Relaxed crystal structures

La2Sc2O5 (Imma), relaxed in r2SCAN+rVV10:
{"group": "Imma", "cell": {"a": 5.654, "b": 16.04, "c": 5.723}, "sites": [["La", "8h", 0, 0.1277, 0.4912], ["Sc", "4a", 0, 0, 0], ["Sc", "4e", 0, 0.25, 0.9803], ["O", "4c", 0.25, 0.25, 0.25], ["O", "8g", 0.25, 0.031, 0.25], ["O", "8h", 0, 0.1257, 0.9074]]}

La6GaSi2 (Immm), relaxed in r2SCAN+rVV10:
{"group": "Immm", "cell": {"a": 9.906, "b": 10.324, "c": 10.482}, "sites": [["La", "8l", 0, 0.1998, 0.248], ["La", "8m", 0.2866, 0, 0.3241], ["La", "8n", 0.2641, 0.1774, 0], ["Ga", "2a", 0, 0, 0], ["Ga", "2c", 0.5, 0.5, 0], ["Si", "4g", 0, 0.3769, 0], ["Si", "4j", 0.5, 0, 0.1126]]}

Co2Ni5 (C2/c), relaxed in r2SCAN+rVV10:
{"group": "C2/c", "cell": {"a": 10.86, "b": 4.281, "c": 6.311, "beta": 93.11}, "sites": [["Co", "8f", 0.0708, 0.1613, 0.1068], ["Ni", "4e", 0, 0.6616, 0.25], ["Ni", "8f", 0.1415, 0.3369, 0.4649], ["Ni", "8f", 0.2142, 0.1645, 0.8217]]}

YCoAl2 (Cmcm), relaxed in r2SCAN+rVV10:
{"group": "Cmcm", "cell": {"a": 3.999, "b": 10.082, "c": 6.947}, "sites": [["Y", "4c", 0, 0.0584, 0.25], ["Co", "4c", 0, 0.7845, 0.25], ["Al", "8f", 0, 0.3361, 0.0566]]}

MgNiIr (Imma), relaxed in r2SCAN+rVV10:
{"group": "Imma", "cell": {"a": 4.778, "b": 5.101, "c": 7.053}, "sites": [["Mg", "4e", 0, 0.25, 0.626], ["Ni", "4c", 0.25, 0.25, 0.25], ["Ir", "4a", 0, 0, 0]]}

Ag4Zn3Al2 (P-1), relaxed in r2SCAN+rVV10:
{"group": "P-1", "cell": {"a": 4.87, "b": 4.912, "c": 6.951, "alpha": 82.29, "beta": 75.73, "gamma": 59.79}, "sites": [["Ag", "2i", 0.1358, 0.3075, 0.6591], ["Ag", "2i", 0.3394, 0.3295, 0.0037], ["Zn", "1a", 0, 0, 0], ["Zn", "2i", 0.2084, 0.005, 0.3327], ["Al", "2i", 0.4449, 0.6579, 0.6715]]}

La6GaSi2 (P-62m), relaxed in r2SCAN+rVV10:
{"group": "P-62m", "cell": {"a": 8.175, "c": 4.482}, "sites": [["La", "3f", 0.264, 0, 0], ["La", "3g", 0.5552, 0, 0.5], ["Ga", "1b", 0, 0, 0.5], ["Si", "2c", "1/3", "2/3", 0]]}

Ca3La3GaSi2 (P-62m), relaxed in r2SCAN+rVV10:
{"group": "P-62m", "cell": {"a": 8.018, "c": 4.765}, "sites": [["La", "3f", 0.2599, 0, 0], ["Ca", "3g", 0.5786, 0, 0.5], ["Ga", "1b", 0, 0, 0.5], ["Si", "2c", "1/3", "2/3", 0]]}

La (P63/mmc), relaxed in r2SCAN+rVV10:
{"group": "P6_3/mmc", "cell": {"a": 3.74, "c": 11.897}, "sites": [["La", "2a", 0, 0, 0], ["La", "2c", "1/3", "2/3", 0.25]]}
